Relaxed structures from a DFT study of an O vacancy near the interface of monoclinic HfO2(001) on amorphous SiO2

They can include metastable forms and reference structures, such as a clean host or a free molecule. Learned potentials proposed many of the starting structures, and made any amorphous part.

A periodic cell (Hf50O177Si39, charge -1, net moment 1 μB), relaxed in r2SCAN:
266
Lattice="11.4649 0 0 0.1224 11.5557 0 0 0 26.6217" pbc="T T T"
O 10.495 1.831 0.104
O 0.532 4.081 0.052
O 2.874 8.642 0.092
O 7.939 8.835 0.125
O 3.45 11.318 0.079
O 1.16 6.732 0.191
O 6.155 4.17 0.296
O 2.773 2.296 0.499
O 9.648 5.298 0.53
O 0.582 9.314 0.511
O 7.443 0.246 0.635
Hf 5.663 11.401 0.736
O 5.448 7.03 0.765
Hf 3.54 6.787 0.975
Hf 9.994 9.019 0.99
Hf 0.78 2.233 1.227
Hf 7.76 4.492 1.244
Hf 9.114 0.788 1.411
Hf 4.731 3.196 1.392
Hf 0.137 5.586 1.59
Hf 2.417 10.1 1.558
O 3.616 4.898 1.745
Hf 6.823 7.986 1.701
O 1.196 0.316 1.766
O 8.315 2.689 1.798
O 5.885 9.733 1.926
O 10.632 7.354 1.999
O 5.482 1.447 2.356
O 10.131 10.69 2.395
O 0.915 3.773 2.542
O 7.753 6.165 2.46
O 3.302 8.361 2.571
O 10.815 1.748 2.738
O 8.622 8.667 2.736
O 3.886 10.972 2.747
O 6.297 4.02 2.819
O 1.695 6.277 2.806
O 3.547 2.855 3.221
O 10.337 5.12 3.233
O 8.148 0.563 3.298
O 1.252 9.741 3.264
O 5.894 7.572 3.513
Hf 0.218 0.006 3.655
Hf 7.144 2.299 3.7
Hf 2.624 4.612 3.702
Hf 9.495 6.971 3.724
Hf 4.849 9.346 3.794
Hf 3.991 1.046 4.036
Hf 1.784 7.939 4.136
Hf 8.677 10.303 4.119
Hf 10.862 3.353 4.161
Hf 6.325 5.683 4.186
O 1.937 0.794 4.396
O 8.858 3.049 4.503
O 4.326 5.379 4.475
O 6.676 10.01 4.484
O 11.231 7.559 4.562
O 5.866 1.354 5.023
O 10.57 10.55 5.039
O 1.31 3.631 5.098
O 8.23 5.93 5.104
O 3.649 8.2 5.155
O 11.15 1.471 5.335
O 4.334 10.784 5.315
O 6.608 3.794 5.391
O 2.06 6.063 5.409
O 8.953 8.399 5.391
O 3.592 2.056 5.901
O 1.386 8.965 5.921
O 10.499 4.386 5.96
O 8.297 11.25 5.959
O 5.963 6.585 6.064
Hf 1.601 1.717 6.286
Hf 8.478 4.075 6.349
Hf 10.875 8.617 6.347
Hf 6.283 10.828 6.348
Hf 3.928 6.341 6.38
Hf 9.904 0.418 6.706
Hf 5.327 2.72 6.707
Hf 3.179 9.635 6.73
Hf 0.782 5.052 6.784
Hf 7.679 7.4 6.805
O 2.163 11.437 7.041
O 8.966 2.242 7.122
O 4.37 4.516 7.136
O 11.328 6.847 7.233
O 10.883 10.275 7.633
O 6.208 1.031 7.668
O 1.653 3.34 7.711
O 8.564 5.667 7.773
O 3.986 7.913 7.793
O 0.109 1.28 7.946
O 7.017 3.631 7.992
O 2.436 5.895 8.041
O 9.371 8.182 8.041
O 4.794 10.504 7.954
O 8.851 0.103 8.536
O 4.277 2.419 8.539
O 2.011 9.285 8.496
O 11.148 4.694 8.621
O 6.679 7.062 8.669
Hf 7.905 1.875 8.892
Hf 5.681 8.812 8.915
Hf 1.104 11.091 8.861
Hf 3.328 4.195 8.966
Hf 10.238 6.509 9.065
Hf 4.73 0.589 9.284
Hf 9.357 9.837 9.332
Hf 0.164 2.88 9.363
Hf 7.108 5.215 9.418
Hf 2.502 7.551 9.441
O 2.718 0.237 9.671
O 5.101 4.903 9.847
O 7.395 9.504 9.761
O 9.637 2.44 9.869
O 0.531 7.097 9.917
O 11.246 10.113 10.189
O 6.609 0.833 10.263
O 2.025 3.162 10.302
O 8.965 5.375 10.401
O 4.423 7.721 10.407
O 0.466 0.979 10.538
O 7.328 3.299 10.53
O 5.14 10.242 10.521
O 2.83 5.583 10.634
O 9.688 7.898 10.742
O 4.327 1.616 11.075
O 2.107 8.856 11.098
O 8.965 10.949 11.14
O 11.258 3.864 11.261
Hf 2.321 1.2 11.515
O 6.719 6.126 11.516
Hf 9.218 3.627 11.581
Hf 4.711 5.931 11.613
Hf 7.061 10.446 11.613
Hf 0.115 8.254 11.695
Hf 6.139 2.193 11.789
Hf 10.751 11.528 11.811
Hf 3.849 9.47 11.89
Hf 1.561 4.582 12.022
Hf 8.422 7.026 12.37
O 7.549 8.759 12.41
O 3.035 11.15 12.375
O 5.013 3.847 12.486
O 1.466 6.885 12.558
O 11.015 9.838 12.709
O 9.644 1.647 12.796
O 2.541 2.882 12.844
O 7.209 0.663 12.889
O 7.616 3.071 13.048
O 4.002 7.736 13.02
O 0.691 0.659 13.14
O 9.369 4.932 13.092
O 5.462 10.49 13.1
O 10.492 7.077 13.187
O 3.295 5.402 13.265
Si 4 3.091 13.534
O 4.777 1.586 13.62
Si 8.255 1.701 13.642
Si 2.714 6.89 13.583
O 0.496 4.788 13.664
Si 10.602 5.585 13.937
Si 5.028 0.035 14.243
O 1.595 9.82 14.266
O 8.079 6.909 14.366
Si 0.825 11.287 14.451
O 3.885 3.524 15.045
O 2.28 7.393 15.069
O 3.928 11.019 15.097
O 10.781 11.034 15.052
O 8.202 1.675 15.271
O 6.134 0.234 15.397
O 10.415 5.386 15.543
Si 1.588 8.788 15.529
O 8.934 9.13 15.54
O 1.516 0.409 15.709
Si 8.223 7.667 15.758
O 11.499 8.638 15.934
Si 10.333 9.78 15.987
Si 6.889 1.382 16.227
Si 2.887 11.11 16.308
O 5.995 2.736 16.427
O 6.763 7.847 16.414
Si 4.601 3.581 16.474
O 2.414 9.588 16.69
O 4.779 5.156 16.778
O 9.042 6.924 16.981
Si 10.26 5.87 17.072
O 3.523 2.963 17.5
O 10.22 10.326 17.491
O 3.397 0.307 17.581
O 0.162 6.583 17.574
O 7.207 0.787 17.699
O 4.567 7.713 17.655
Si 6.08 8.32 17.779
Si 4.204 6.149 17.925
O 6.315 9.908 17.862
O 2.624 5.985 18.122
O 10.013 4.709 18.225
Si 3.071 1.691 18.367
O 1.495 1.723 18.694
Si 7.028 11.088 18.709
Si 1.211 6.378 18.776
Si 10.06 10.588 19.061
O 6.648 7.708 19.187
O 4.977 5.669 19.261
O 10.736 0.38 19.44
O 8.463 10.689 19.373
O 1.356 7.73 19.63
O 3.974 1.744 19.69
Si 10.708 4.399 19.69
O 0.657 5.193 19.728
Si 0.377 1.48 19.845
O 10.755 9.385 19.905
O 5.941 11.393 19.866
O 11.007 2.846 19.985
Si 6.14 6.445 20.061
O 7.386 5.47 20.327
O 1.818 10.15 20.449
Si 0.737 8.931 20.491
Si 4.819 0.801 20.684
O 9.797 4.881 20.941
O 1.176 1.022 21.202
O 5.841 1.729 21.508
O 5.464 6.836 21.492
O 3.675 0.011 21.557
Si 8.327 5.032 21.567
Si 2.191 11.258 21.589
O 5.218 4.207 21.981
O 0.557 8.491 22.044
O 7.747 3.609 22.152
Si 6.244 3.015 22.379
Si 5.029 5.709 22.574
O 8.291 6.208 22.703
O 1.706 10.623 23.021
O 3.538 5.841 23.114
Si 0.739 9.341 23.411
O 6.058 2.485 23.904
O 6.001 5.825 23.861
O 10.76 9.811 23.938
Si 7.387 6.61 24.012
O 10.117 0.696 24.328
O 7.095 8.169 24.276
O 11.238 2.977 24.415
O 1.701 4.685 24.357
O 8.264 10.407 24.507
O 3.533 1.431 24.582
Si 3.211 5.181 24.573
O 1.334 8.415 24.592
O 10.7 5.493 24.754
Si 9.794 10.76 24.806
Si 4.807 2.433 24.91
O 4.135 3.892 24.926
Si 0.327 4.354 25.067
Si 11.09 1.601 25.206
O 8.141 6.021 25.321
Si 7.259 9.416 25.324
O 1.125 1.049 25.648
O 3.446 6.226 25.721
O 5.928 10.195 25.749
Si 9.688 6.216 25.785
Si 2.757 1.087 25.971
O 10.136 7.729 25.996
Si 1.374 8.22 26.196
O 5.217 1.833 26.375
O 9.97 10.761 26.419

A periodic cell (Hf50O177Si39, charge -2), relaxed in r2SCAN:
266
Lattice="11.4649 0 0 0.1224 11.5557 0 0 0 26.6217" pbc="T T T"
O 10.511 1.822 0.098
O 0.534 4.077 0.051
O 2.877 8.636 0.095
O 7.943 8.83 0.124
O 3.463 11.314 0.077
O 1.156 6.729 0.179
O 6.164 4.171 0.288
O 2.773 2.293 0.484
O 9.656 5.297 0.523
O 0.586 9.315 0.509
O 7.449 0.244 0.624
O 5.439 7.033 0.782
Hf 5.668 11.399 0.757
Hf 3.533 6.783 0.999
Hf 10 9.018 0.994
Hf 0.788 2.23 1.232
Hf 7.767 4.491 1.242
Hf 9.117 0.788 1.409
Hf 4.747 3.193 1.397
Hf 0.143 5.585 1.595
Hf 2.432 10.096 1.567
O 3.625 4.884 1.737
Hf 6.829 7.981 1.711
O 1.211 0.316 1.76
O 8.33 2.69 1.786
O 5.908 9.737 1.939
O 10.64 7.353 1.991
O 5.492 1.438 2.348
O 7.762 6.163 2.447
O 10.139 10.69 2.379
O 0.923 3.771 2.54
O 3.318 8.361 2.574
O 10.824 1.744 2.734
O 8.632 8.666 2.732
O 3.903 10.967 2.744
O 6.305 4.009 2.81
O 1.719 6.275 2.786
O 3.556 2.845 3.217
O 10.348 5.122 3.227
O 8.155 0.567 3.284
O 1.259 9.738 3.255
O 5.917 7.573 3.526
Hf 0.229 0.005 3.655
Hf 7.156 2.3 3.707
Hf 2.632 4.604 3.704
Hf 9.503 6.974 3.732
Hf 4.873 9.342 3.821
Hf 4.003 1.037 4.045
Hf 1.796 7.938 4.142
Hf 8.687 10.308 4.12
Hf 10.869 3.352 4.165
Hf 6.335 5.676 4.192
O 1.947 0.785 4.394
O 8.867 3.051 4.498
O 4.332 5.369 4.463
O 6.699 10.006 4.498
O 11.241 7.554 4.557
O 5.868 1.371 5.013
O 10.58 10.561 5.02
O 1.321 3.627 5.094
O 8.243 5.937 5.085
O 3.66 8.182 5.154
O 11.16 1.479 5.329
O 4.358 10.782 5.317
O 6.62 3.795 5.386
O 2.069 6.056 5.397
O 8.971 8.421 5.387
O 3.595 2.049 5.901
O 10.507 4.393 5.95
O 1.397 8.962 5.908
O 8.308 11.279 5.939
O 5.969 6.547 6.055
Hf 1.609 1.703 6.293
Hf 8.482 4.103 6.35
Hf 3.938 6.335 6.38
Hf 10.892 8.612 6.357
Hf 6.316 10.791 6.395
Hf 9.908 0.432 6.701
Hf 5.333 2.716 6.705
Hf 3.209 9.625 6.731
Hf 0.794 5.047 6.783
Hf 7.652 7.477 6.81
O 2.151 11.425 7.033
O 8.976 2.268 7.126
O 4.368 4.507 7.13
O 11.351 6.838 7.228
O 10.877 10.289 7.596
O 6.214 1.038 7.665
O 1.661 3.328 7.709
O 8.558 5.686 7.761
O 3.962 7.891 7.812
O 0.108 1.281 7.944
O 7.014 3.644 7.984
O 2.434 5.88 8.038
O 4.727 10.542 7.952
O 9.414 8.157 8.059
O 8.851 0.13 8.532
O 4.286 2.42 8.54
O 1.989 9.271 8.48
O 11.148 4.681 8.607
O 6.661 7.077 8.64
Hf 5.708 8.858 8.844
Hf 7.901 1.891 8.89
Hf 1.088 11.069 8.852
Hf 3.332 4.188 8.963
Hf 10.244 6.499 9.067
Hf 4.742 0.58 9.289
Hf 9.252 9.84 9.296
Hf 0.164 2.874 9.358
Hf 7.112 5.235 9.392
Hf 2.506 7.551 9.436
O 2.709 0.23 9.674
O 5.105 4.922 9.841
O 9.637 2.437 9.879
O 0.534 7.092 9.917
O 7.402 9.358 9.929
O 11.183 10.105 10.15
O 6.616 0.841 10.265
O 2.021 3.159 10.299
O 8.96 5.345 10.366
O 4.408 7.73 10.429
O 0.46 0.971 10.526
O 7.317 3.31 10.523
O 5.148 10.262 10.512
O 2.83 5.576 10.626
O 9.688 7.84 10.786
O 4.322 1.622 11.078
O 2.086 8.886 11.079
O 8.932 10.974 11.131
O 11.259 3.872 11.258
Hf 2.315 1.197 11.503
O 6.728 6.173 11.521
Hf 9.213 3.64 11.567
Hf 4.716 5.961 11.59
Hf 0.099 8.258 11.682
Hf 7.063 10.417 11.659
Hf 6.138 2.195 11.78
Hf 10.727 11.528 11.773
Hf 3.834 9.482 11.861
Hf 1.561 4.589 12.011
Hf 8.423 7.051 12.407
O 3.033 11.161 12.388
O 5.015 3.851 12.483
O 1.464 6.896 12.538
O 7.627 8.807 12.571
O 11.013 9.854 12.692
O 9.639 1.645 12.796
O 2.535 2.891 12.839
O 7.193 0.675 12.904
O 7.621 3.084 13.04
O 3.983 7.782 13.036
O 0.669 0.657 13.127
O 9.385 4.957 13.075
O 5.447 10.486 13.108
O 10.501 7.108 13.243
O 3.304 5.428 13.251
Si 3.998 3.097 13.52
O 4.767 1.591 13.626
Si 8.251 1.71 13.634
Si 2.707 6.907 13.568
O 0.506 4.806 13.666
Si 10.61 5.598 13.941
Si 5.011 0.039 14.238
O 1.573 9.809 14.26
O 8.08 6.862 14.412
Si 0.793 11.273 14.425
O 3.88 3.539 15.033
O 10.754 11.015 15.043
O 2.258 7.383 15.064
O 3.911 11.03 15.097
O 8.189 1.686 15.268
O 6.115 0.234 15.402
Si 1.573 8.78 15.522
O 10.414 5.366 15.55
O 8.919 9.11 15.584
O 1.479 0.394 15.695
Si 8.219 7.64 15.786
O 11.489 8.631 15.951
Si 10.322 9.771 15.993
Si 6.877 1.384 16.216
Si 2.857 11.108 16.293
O 5.979 2.736 16.432
O 6.759 7.821 16.445
Si 4.587 3.582 16.463
O 2.403 9.582 16.681
O 4.771 5.154 16.786
O 9.04 6.899 17.013
Si 10.261 5.849 17.075
O 3.504 2.963 17.486
O 10.23 10.34 17.495
O 3.358 0.305 17.575
O 0.162 6.564 17.579
O 7.204 0.789 17.692
O 4.556 7.714 17.67
Si 6.069 8.322 17.792
Si 4.201 6.147 17.932
O 6.306 9.91 17.859
O 2.624 5.975 18.139
O 10.021 4.687 18.234
Si 3.052 1.692 18.355
O 1.479 1.737 18.698
Si 7.025 11.092 18.699
Si 1.208 6.372 18.782
Si 10.058 10.591 19.062
O 6.631 7.728 19.211
O 4.979 5.67 19.267
O 8.458 10.689 19.367
O 10.727 0.384 19.456
O 1.351 7.731 19.628
O 3.963 1.742 19.675
Si 10.708 4.396 19.703
O 0.655 5.193 19.744
Si 0.371 1.482 19.856
O 10.751 9.389 19.909
O 5.941 11.399 19.86
O 11.003 2.846 20.015
Si 6.133 6.454 20.073
O 7.383 5.483 20.331
O 1.816 10.151 20.444
Si 0.735 8.932 20.49
Si 4.814 0.808 20.672
O 9.792 4.888 20.947
O 1.18 1.021 21.205
O 3.677 0.011 21.548
O 5.832 1.744 21.492
O 5.455 6.841 21.502
Si 8.322 5.04 21.571
Si 2.194 11.255 21.587
O 5.211 4.214 21.984
O 0.563 8.489 22.041
O 7.74 3.615 22.149
Si 6.237 3.02 22.378
Si 5.024 5.713 22.587
O 8.288 6.217 22.704
O 1.713 10.618 23.016
O 3.536 5.852 23.127
Si 0.742 9.339 23.411
O 6.059 2.477 23.896
O 6.006 5.823 23.865
O 10.759 9.813 23.92
Si 7.388 6.615 24.02
O 10.12 0.694 24.322
O 7.09 8.171 24.279
O 11.248 2.969 24.413
O 1.703 4.681 24.358
O 8.265 10.401 24.501
O 3.541 1.425 24.578
Si 3.211 5.181 24.585
O 1.338 8.419 24.592
O 10.7 5.485 24.747
Si 9.795 10.757 24.801
Si 4.81 2.429 24.912
O 4.142 3.889 24.906
Si 0.329 4.348 25.07
Si 11.102 1.59 25.203
O 8.149 6.021 25.319
Si 7.26 9.418 25.332
O 1.135 1.023 25.623
O 3.45 6.217 25.736
Si 9.697 6.217 25.783
O 5.929 10.194 25.753
Si 2.762 1.077 25.968
O 10.141 7.731 25.983
Si 1.377 8.219 26.199
O 5.224 1.835 26.373
O 9.976 10.754 26.408

A periodic cell (Hf50O177Si39, charge +2), relaxed in HSE06:
266
Lattice="11.4649 0 0 0.1224 11.5557 0 0 0 26.6217" pbc="T T T"
O 0.53 4.082 0.047
O 10.48 1.836 0.111
O 2.88 8.658 0.083
O 7.967 8.849 0.123
O 3.439 11.335 0.093
O 1.2 6.746 0.227
O 6.152 4.17 0.312
O 2.783 2.306 0.52
O 9.647 5.296 0.533
O 0.592 9.313 0.508
O 7.445 0.287 0.628
O 5.487 7.088 0.688
Hf 5.682 11.419 0.684
Hf 3.588 6.81 0.889
Hf 10.009 9.019 0.962
Hf 0.778 2.238 1.205
Hf 7.761 4.501 1.231
Hf 9.124 0.777 1.399
Hf 4.705 3.216 1.362
Hf 2.393 10.111 1.534
Hf 0.143 5.585 1.565
Hf 6.84 8.009 1.669
O 1.181 0.319 1.787
O 8.295 2.685 1.83
O 3.635 4.957 1.778
O 10.637 7.354 2.012
O 5.946 9.782 1.983
O 5.461 1.49 2.368
O 10.118 10.697 2.419
O 0.917 3.78 2.54
O 7.751 6.182 2.462
O 3.283 8.374 2.571
O 10.812 1.751 2.739
O 3.873 10.973 2.747
O 6.311 4.053 2.824
O 8.625 8.665 2.751
O 1.645 6.274 2.862
O 3.524 2.881 3.204
O 10.328 5.106 3.227
O 8.088 0.515 3.314
O 1.248 9.748 3.28
O 5.836 7.555 3.441
Hf 0.195 0.001 3.642
Hf 7.155 2.314 3.634
Hf 2.627 4.645 3.692
Hf 9.523 6.954 3.683
Hf 4.83 9.349 3.732
Hf 3.926 1.079 3.982
Hf 10.881 3.35 4.143
Hf 1.774 7.942 4.12
Hf 8.647 10.271 4.12
Hf 6.313 5.71 4.155
O 1.927 0.809 4.401
O 8.868 3.006 4.501
O 4.343 5.378 4.531
O 11.232 7.576 4.572
O 6.646 9.856 4.673
O 5.857 1.314 5.014
O 1.315 3.646 5.104
O 8.235 5.874 5.116
O 10.507 10.54 5.056
O 3.657 8.261 5.174
O 11.16 1.447 5.343
O 4.337 10.773 5.304
O 6.608 3.768 5.382
O 2.086 6.093 5.44
O 8.944 8.337 5.404
O 3.613 2.075 5.885
O 1.383 8.984 5.931
O 10.507 4.36 5.963
O 6 6.734 6.032
O 8.249 11.222 6.002
Hf 6.224 11.204 6.169
Hf 1.607 1.742 6.28
Hf 8.502 3.976 6.321
Hf 10.87 8.616 6.341
Hf 3.94 6.384 6.382
Hf 9.92 0.394 6.725
Hf 5.295 2.828 6.738
Hf 3.123 9.65 6.736
Hf 0.779 5.063 6.79
Hf 7.843 7.157 6.751
O 8.96 2.188 7.124
O 2.222 11.458 7.063
O 4.41 4.593 7.191
O 11.304 6.858 7.246
O 6.182 1.118 7.66
O 1.66 3.359 7.711
O 8.615 5.598 7.747
O 10.9 10.255 7.653
O 4.041 7.957 7.799
O 5.116 10.342 7.805
O 0.124 1.27 7.936
O 7.039 3.634 7.999
O 9.308 8.182 8.008
O 2.448 5.928 8.056
O 8.863 0.085 8.54
O 4.261 2.444 8.544
O 2.06 9.3 8.515
O 11.176 4.712 8.629
O 6.712 7.092 8.588
Hf 7.925 1.868 8.913
Hf 1.106 11.108 8.881
Hf 3.311 4.223 9.002
Hf 10.248 6.504 9.089
Hf 5.591 8.717 9.092
Hf 4.717 0.608 9.285
Hf 0.167 2.89 9.378
Hf 9.386 9.815 9.365
Hf 7.085 5.201 9.459
Hf 2.468 7.544 9.491
O 7.356 9.569 9.591
O 2.746 0.22 9.656
O 9.642 2.443 9.858
O 5.095 4.903 9.877
O 0.531 7.095 9.941
O 6.592 0.833 10.246
O 11.273 10.134 10.199
O 2.024 3.176 10.31
O 8.959 5.373 10.374
O 4.423 7.718 10.442
O 0.488 0.981 10.529
O 7.335 3.294 10.53
O 5.1 10.219 10.521
O 2.844 5.595 10.665
O 9.701 7.919 10.711
O 4.335 1.613 11.034
O 2.117 8.82 11.136
O 8.966 10.909 11.126
O 11.252 3.855 11.252
Hf 2.326 1.206 11.526
O 6.712 6.095 11.496
Hf 9.222 3.614 11.598
Hf 7.049 10.472 11.576
Hf 4.704 5.876 11.692
Hf 0.114 8.238 11.745
Hf 6.136 2.193 11.81
Hf 10.759 11.522 11.827
Hf 3.848 9.463 11.969
Hf 1.544 4.579 12.067
O 7.446 8.722 12.247
Hf 8.401 7.026 12.394
O 3.041 11.149 12.355
O 5.004 3.844 12.505
O 1.461 6.844 12.592
O 10.987 9.826 12.704
O 9.635 1.647 12.773
O 2.548 2.87 12.845
O 7.219 0.661 12.858
O 7.619 3.057 13.039
O 4.004 7.663 13.015
O 0.701 0.631 13.119
O 9.323 4.956 13.072
O 5.476 10.506 13.082
O 10.476 7.06 13.166
O 3.269 5.357 13.308
O 4.786 1.582 13.577
Si 3.993 3.083 13.568
Si 2.707 6.856 13.624
Si 8.257 1.691 13.65
O 0.433 4.753 13.653
Si 10.559 5.574 13.95
Si 5.048 0.042 14.247
O 1.604 9.808 14.25
O 8.065 6.979 14.346
Si 0.843 11.28 14.458
O 10.801 11.033 15.042
O 3.886 3.472 15.078
O 2.291 7.403 15.082
O 3.942 11.02 15.069
O 8.212 1.672 15.265
O 6.154 0.264 15.377
O 10.376 5.376 15.537
Si 1.606 8.804 15.545
O 8.966 9.136 15.534
O 1.547 0.417 15.679
Si 8.23 7.694 15.776
O 11.524 8.661 15.95
Si 10.351 9.796 16.008
Si 6.902 1.395 16.246
Si 2.915 11.131 16.302
O 6.016 2.752 16.424
O 6.772 7.876 16.41
Si 4.617 3.584 16.509
O 2.446 9.612 16.676
O 4.769 5.167 16.756
O 9.046 6.919 16.964
Si 10.254 5.856 17.082
O 3.558 2.978 17.547
O 0.17 6.554 17.547
O 10.227 10.351 17.496
O 3.429 0.341 17.551
O 4.581 7.713 17.649
O 7.203 0.783 17.702
Si 6.087 8.324 17.789
Si 4.209 6.154 17.924
O 6.322 9.909 17.874
O 2.631 6 18.121
O 10.007 4.7 18.226
Si 3.086 1.694 18.388
O 1.511 1.702 18.695
Si 7.034 11.085 18.725
Si 1.209 6.37 18.767
Si 10.065 10.599 19.072
O 4.998 5.657 19.239
O 6.666 7.693 19.177
O 10.746 0.383 19.448
O 8.471 10.698 19.374
O 1.328 7.722 19.621
O 3.977 1.714 19.713
Si 10.716 4.386 19.688
O 0.657 5.187 19.714
Si 0.392 1.473 19.85
O 10.751 9.389 19.904
O 5.952 11.383 19.881
O 11.029 2.841 19.98
Si 6.155 6.432 20.046
O 7.393 5.456 20.33
Si 0.725 8.92 20.489
O 1.819 10.124 20.463
Si 4.821 0.773 20.705
O 9.806 4.863 20.94
O 1.19 1.005 21.203
O 5.838 1.701 21.536
O 5.469 6.822 21.473
Si 8.337 5.007 21.558
Si 2.195 11.238 21.589
O 3.802 11.536 21.575
O 5.241 4.191 21.989
O 0.531 8.485 22.046
O 7.761 3.586 22.15
Si 6.262 2.994 22.372
Si 5.041 5.697 22.55
O 8.299 6.175 22.709
O 1.698 10.613 23.028
O 3.543 5.803 23.087
Si 0.737 9.332 23.4
O 6.069 2.482 23.912
O 5.989 5.846 23.856
Si 7.39 6.596 23.993
O 10.771 9.798 23.98
O 10.128 0.694 24.339
O 7.13 8.161 24.275
O 11.216 2.985 24.418
O 1.71 4.658 24.358
Si 3.22 5.157 24.536
O 8.268 10.421 24.52
O 3.531 1.432 24.588
O 1.331 8.402 24.59
O 10.716 5.503 24.763
Si 9.801 10.763 24.805
Si 4.812 2.428 24.892
O 4.137 3.883 24.961
Si 0.33 4.353 25.052
Si 11.08 1.616 25.207
O 8.14 6.021 25.325
Si 7.278 9.404 25.305
O 1.122 1.105 25.7
O 3.445 6.212 25.686
Si 9.683 6.205 25.775
O 5.946 10.167 25.773
Si 2.764 1.107 25.975
O 10.152 7.706 26.029
Si 1.382 8.219 26.18
O 5.206 1.828 26.374
O 9.964 10.772 26.434
